Relaxed structures: amorphous Si65Ba35 oxynitride with 50% N

A learned potential made each cell by melting and quenching, and DFT then relaxed it at 0 K.

A cell of the glass, with its volume free (Ba15N28O27Si27), relaxed in r2SCAN+rVV10:
97
Lattice="11.4582 0 0 0 11.4582 0 0 0 11.4582" pbc="T T T"
O 1.159 3.727 0.059
O 10.59 1.737 0.196
Si 0.535 9.161 0.443
O 1.862 1.573 0.839
O 6.074 9.3 0.846
Si 2.603 3.19 0.881
Si 2.378 7.64 1.213
N 10.61 8.917 1.371
Ba 10.532 6.047 1.48
N 4.028 7.604 1.511
O 7.215 4.147 1.585
O 1.84 9.241 1.562
Si 10.068 1.572 1.747
Ba 6.352 0.233 2.033
Si 5.134 8.806 2.078
O 1.716 6.469 2.179
O 10.527 0.082 2.284
N 8.534 1.855 2.254
O 11.152 2.702 2.326
N 2.798 3.782 2.397
Si 10.201 9.881 2.699
Si 7.958 3.363 2.814
Ba 5.482 5.491 2.897
O 4.43 10.022 2.895
Si 2.088 5.104 3.152
O 6.216 8.087 3.15
N 8.552 9.795 3.182
N 8.68 6.932 3.267
Ba 1.401 0.525 3.536
N 9.328 4.27 3.532
Si 10.888 3.533 3.728
Si 7.82 8.326 3.733
N 0.464 4.945 3.792
O 11.283 9.798 3.952
N 6.936 3.074 4.191
Ba 2.484 8.528 4.214
N 3.168 5.613 4.335
Si 8.976 5.752 4.432
Ba 8.688 0.677 4.766
N 11.21 2.31 4.849
Ba 4.342 2.622 5.419
N 7.52 5.452 5.483
Si 0.289 5.596 5.46
N 7.601 8.321 5.476
N 10.177 6.102 5.631
Si 7.366 3.702 5.736
O 2.334 10.571 5.703
Si 2.664 5.407 5.921
O 6.181 0.435 6.077
N 1.452 6.783 6.124
Ba 10.344 8.784 6.059
Si 0.704 2.691 6.163
Si 6.996 6.933 6.159
O 8.943 3.309 6.293
N 1.204 4.319 6.261
N 1.96 1.7 6.614
N 3.932 4.936 6.878
Ba 5.009 9.668 6.946
Si 2.131 0.054 7.02
N 6.454 3.015 6.985
Si 6.688 1.373 7.292
N 6.05 6.994 7.477
N 8.433 0.956 7.592
O 10.979 2.376 7.568
Si 9.187 2.519 7.716
Si 4.6 6.146 7.867
Si 1.739 7.147 7.852
N 0.632 11.178 7.92
N 3.408 7.443 8.014
O 3.337 11.308 8.053
Ba 9.626 5.65 8.236
N 0.584 8.343 8.527
Si 0.094 1.161 8.605
O 9.854 9.966 8.632
O 5.985 1.059 8.738
N 1.039 5.914 8.89
Si 8.967 11.383 8.946
O 8.89 3.419 8.992
Ba 2.65 3.882 8.982
Si 0.103 9.903 9.018
O 4.894 5.432 9.349
O 10.188 0.902 9.392
O 5.385 10.059 9.52
O 1.049 1.802 9.776
Si 0.441 7.125 9.891
Si 6.233 11.372 9.945
N 7.868 11.073 10.12
Ba 6.321 3.332 10.404
O 10.33 6.985 10.362
Ba 4.795 7.775 10.372
Ba 3.126 11.285 10.535
N 0.475 10.232 10.619
O 5.567 0.707 11.202
Si 0.633 2.174 11.34
O 3.802 3.155 11.296
N 1.328 7.632 11.292
Ba 8.493 8.868 11.326

A cell of the glass, with its volume free (Ba15N28O29Si28), relaxed in r2SCAN+rVV10:
100
Lattice="11.5594 0 0 0 11.5594 0 0 0 11.5594" pbc="T T T"
Si 7.206 2.718 0.114
O 5.95 3.605 0.499
N 9.707 9.856 0.603
Si 5.377 0.587 0.818
N 0.374 8.665 0.828
O 8.499 2.596 1.108
O 3.01 7.839 1.06
O 5.637 10.595 1.23
Si 8.258 6.525 1.304
N 10.907 3.925 1.425
O 9.806 7.157 1.62
Si 10.378 8.694 1.64
Si 1.823 8.867 1.694
O 2.505 10.288 1.772
N 0.268 1.244 1.983
Si 9.325 3.783 2.005
O 7.219 7.609 2.007
N 8.26 5.063 2.149
O 5.08 1.396 2.185
Si 0.396 2.871 2.194
N 1.75 3.449 3.007
Ba 3.157 6.153 3.124
O 1.471 8.211 3.207
Ba 2.721 0.764 3.262
Ba 6.128 3.437 3.25
O 10.467 8.963 3.254
O 9.349 2.838 3.417
Ba 10.068 0.1 3.502
Ba 5.628 9.142 3.487
Si 0.217 8.63 4.299
Ba 8.695 6.744 4.392
Si 2.141 3.812 4.591
N 0.36 10.193 4.926
Si 9.536 3.249 5.024
N 3.655 3.272 5.012
O 4.484 7.209 5.052
N 10.239 4.72 5.19
N 1.537 5.185 5.254
N 11.383 7.381 5.346
O 7.936 3.199 5.469
N 6.529 5.459 5.583
O 2.985 10.314 5.567
Si 11.529 5.681 5.664
N 10.123 1.794 5.793
O 5.587 10.436 6.034
Si 1.439 10.779 6.023
N 7.64 8.562 6.083
N 1.527 0.985 6.235
Si 5.221 6.317 6.207
Si 7.003 4.118 6.44
Si 4.11 3.587 6.635
N 8.199 11.255 6.613
Si 11.553 1.636 6.737
Si 7.088 10.041 6.738
O 5.727 3.125 6.784
Si 4.103 10.387 6.785
O 4.121 5.236 6.895
Si 9.239 0.868 7.15
O 3.917 0.358 7.347
O 0.31 3.06 7.433
O 11.497 5.661 7.394
Ba 10.241 8.96 7.363
Ba 2.22 7.093 7.604
Si 7.243 7.815 7.576
O 1.165 10.161 7.556
Si 2.617 1.368 7.688
N 5.654 7.134 7.681
N 10.834 0.423 7.752
N 3.356 2.846 7.932
O 7.702 4.353 7.907
N 3.843 9.315 8.009
N 8.571 1.805 8.353
Si 11.533 4.341 8.37
N 8.462 7.053 8.381
N 6.666 9.4 8.397
Ba 6.054 1.105 8.692
Si 5.122 8.501 8.69
Si 0.537 11.289 8.703
Si 8.623 3.36 8.836
N 1.754 0.85 9.056
O 10.058 4.102 9.102
O 1.028 4.543 9.544
Si 9.042 7.116 9.902
Ba 6 5.438 10.006
N 10.455 7.954 10.067
N 0.042 10.521 10.083
O 2.144 7.551 10.153
O 7.777 3.332 10.26
N 4.839 7.987 10.312
Ba 2.925 3.086 10.604
Ba 2.885 10.345 10.569
Si 3.458 7.225 11.028
Si 10.94 9.309 10.991
O 4.312 0.827 11.165
Ba 10.457 1.157 11.241
N 8.125 6.559 11.161
Ba 7.159 9.353 11.306
O 3.646 5.647 11.369
O 6.808 1.11 11.531
Ba 0.321 6.023 11.502

A cell of the glass, with its volume free (Ba15N28O27Si27), relaxed in r2SCAN+rVV10:
97
Lattice="11.4425 0 0 0 11.4425 0 0 0 11.4425" pbc="T T T"
Si 9.069 3.559 0.047
Si 10.53 0.771 0.128
Si 0.927 4.095 0.066
N 10.595 4.434 0.164
N 3.903 5.976 0.261
Ba 0.81 9.591 0.442
O 9.339 1.929 0.516
Ba 7.094 0.549 0.584
N 1.504 2.633 0.749
Si 11.018 6.037 0.703
N 1.25 5.58 0.891
O 8.031 4.025 1.224
Si 2.748 6.306 1.436
N 11.417 0.388 1.468
O 7.157 9.228 1.671
N 9.881 9.23 1.776
Si 0.993 1.585 1.959
N 2.431 7.88 2.017
O 10.256 6.496 2.099
Ba 4.55 9.608 2.071
Ba 7.122 6.394 2.187
O 2.383 0.875 2.576
Si 8.428 9.498 2.652
O 3.305 5.49 2.845
Si 10.307 8.018 2.895
O 5.778 0.866 3.103
O 0.37 2.535 3.214
Ba 4.184 2.82 3.481
Si 1.847 8.39 3.521
N 8.047 10.974 3.483
Ba 8.183 3.004 3.589
N 5.192 7.516 3.735
N 8.771 8.124 3.748
N 0.225 8.097 3.868
Si 2.321 0.086 4.044
Si 4.01 6.389 4.04
N 2.47 9.882 4.017
Si 6.441 11.346 4.241
Si 11.42 1.827 4.64
O 7.249 5.252 4.6
O 0.831 0.433 4.66
O 2.628 7.225 4.691
N 5.583 10.056 4.87
O 3.287 0.989 4.991
N 9.848 1.228 5.004
O 4.536 5.184 5.025
Si 8.772 11.35 5
Ba 0.179 5.688 5.12
Si 5.61 8.383 5.15
Si 8.663 8.323 5.448
N 7.278 0.758 5.59
N 6.051 3.205 5.681
Si 6.091 4.908 5.715
O 7.08 8.057 5.881
N 9.045 9.94 5.866
N 0.013 2.91 5.953
Ba 0.133 9.83 6.207
O 9.652 7.317 6.279
Si 7.054 2.216 6.52
Si 2.783 7.32 6.488
N 4.501 7.768 6.459
Si 10.198 1.917 6.648
Ba 3.754 10.655 6.746
N 2.078 5.889 6.954
N 8.726 2.763 7.123
Ba 2.455 3.306 7.176
O 2.092 8.61 7.199
N 6.203 5.667 7.286
N 10.676 0.606 7.617
Si 5.355 7.061 7.802
Ba 7.483 10.593 7.838
Ba 8.696 5.64 7.976
O 6.659 2.045 8.164
O 3.952 1.679 8.321
O 5.948 8.513 8.541
Si 8.171 2.473 8.782
O 4.483 6.543 9.138
Si 10.344 0.559 9.248
O 4.506 10.768 9.244
O 8.704 1.048 9.31
Ba 1.845 6.539 9.5
Si 4.071 0.884 9.699
N 8.279 3.649 9.947
N 1.667 3.735 9.941
Si 5.362 9.471 9.867
Ba 5.354 4.007 9.954
N 11.321 1.589 10.226
O 2.506 0.814 10.285
O 6.743 10.17 10.325
Si 1.478 2.094 10.492
N 10.13 10.833 10.522
O 5.047 1.488 10.826
Si 4.878 7.009 10.816
O 6.469 6.643 10.917
N 4.412 8.632 10.919
O 10.915 7.191 11.004
Ba 8.63 8.526 10.984

A cell of the glass, with its volume free (Ba14N28O28Si28), relaxed in r2SCAN+rVV10:
98
Lattice="11.4312 0 0 0 11.4312 0 0 0 11.4312" pbc="T T T"
N 1.525 3.038 0.442
Si 3.046 4.106 0.414
Ba 7.297 4.855 0.39
N 10.344 8.829 0.732
N 3.229 5.664 0.945
Si 0.494 9.532 0.871
N 3.162 0.39 1.055
Ba 10.386 2.264 1.298
N 1.817 8.529 1.257
O 8.938 11.164 1.291
Si 2.351 1.925 1.57
N 3.685 3.031 1.607
O 6.447 2.653 1.683
Si 9.796 9.929 2.011
N 0.003 10.595 2.219
Si 5.096 3 2.501
Ba 0.424 6.416 2.483
Si 4.067 11.218 2.534
Si 3.745 5.797 2.553
N 5.3 10.046 2.605
N 1.316 1.586 2.829
N 3.986 7.561 2.843
Si 2.541 8.637 2.754
N 5.214 4.809 2.93
O 10.478 4.188 3.024
Ba 7.354 0.358 3.119
N 4.667 1.351 3.282
O 7.815 4.665 3.291
N 6.76 7.37 3.286
Si 5.375 8.493 3.305
N 2.702 10.419 3.293
Si 1.048 11.424 3.28
N 9.482 6.738 3.403
N 8.921 9.506 3.427
O 2.638 5.285 3.622
Si 9.375 5.112 3.726
Si 6.531 5.633 3.669
Si 8.451 7.951 3.846
N 1.591 8.319 4.155
Ba 1.367 3.34 4.825
Si 1.915 9.817 4.826
Si 4.787 1.407 4.994
O 8.906 1.535 5.004
N 0.873 11.137 4.984
O 6.313 1.945 5.208
N 5.305 8.549 5.159
O 0.528 5.84 5.253
N 6.516 5.695 5.421
N 9.424 4.95 5.459
O 4.824 11.266 5.48
O 3.661 2.258 5.729
Ba 2.882 6.727 5.728
N 8.043 7.995 5.758
Si 6.41 7.43 5.88
Si 7.738 1.851 6.055
O 2.96 9.606 6.12
Si 4.623 9.796 6.105
Ba 9.909 10.7 6.072
Si 7.899 4.907 6.189
Si 10.748 5.743 6.241
O 7.619 3.408 6.725
O 10.338 7.211 7.003
Si 8.724 7.344 7.178
N 7.833 0.786 7.341
O 2.442 4.639 7.277
O 5.916 7.286 7.448
Ba 2.736 0.529 7.504
O 8.22 5.793 7.526
O 11.185 4.844 7.561
O 4.968 9.897 7.663
Ba 4.954 4.112 7.962
O 5.204 1.608 8.202
Si 1.255 4.821 8.337
O 0.104 11.155 8.291
Si 6.712 1.106 8.541
O 8.217 7.987 8.616
Ba 9.592 2.96 8.909
Si 6.562 7.387 9.005
O 0.946 3.372 9.107
O 1.342 6.105 9.298
Si 5.236 9.97 9.322
O 6.438 11.127 9.445
O 6.488 5.921 9.645
O 7.31 2.122 9.697
Si 0.385 0.17 9.815
N 5.834 8.542 9.917
N 1.923 1.054 9.981
N 3.841 10.478 10.065
Si 1.967 2.735 10.227
N 3.454 3.605 10.239
Ba 10.428 6.667 10.223
Ba 8.774 10.38 10.349
O 10.54 0.971 10.399
Ba 3.259 7.605 10.63
N 1.043 10.359 10.88
Si 2.616 11.143 10.946
Ba 5.2 1.562 11.035
O 9.564 4.513 10.97
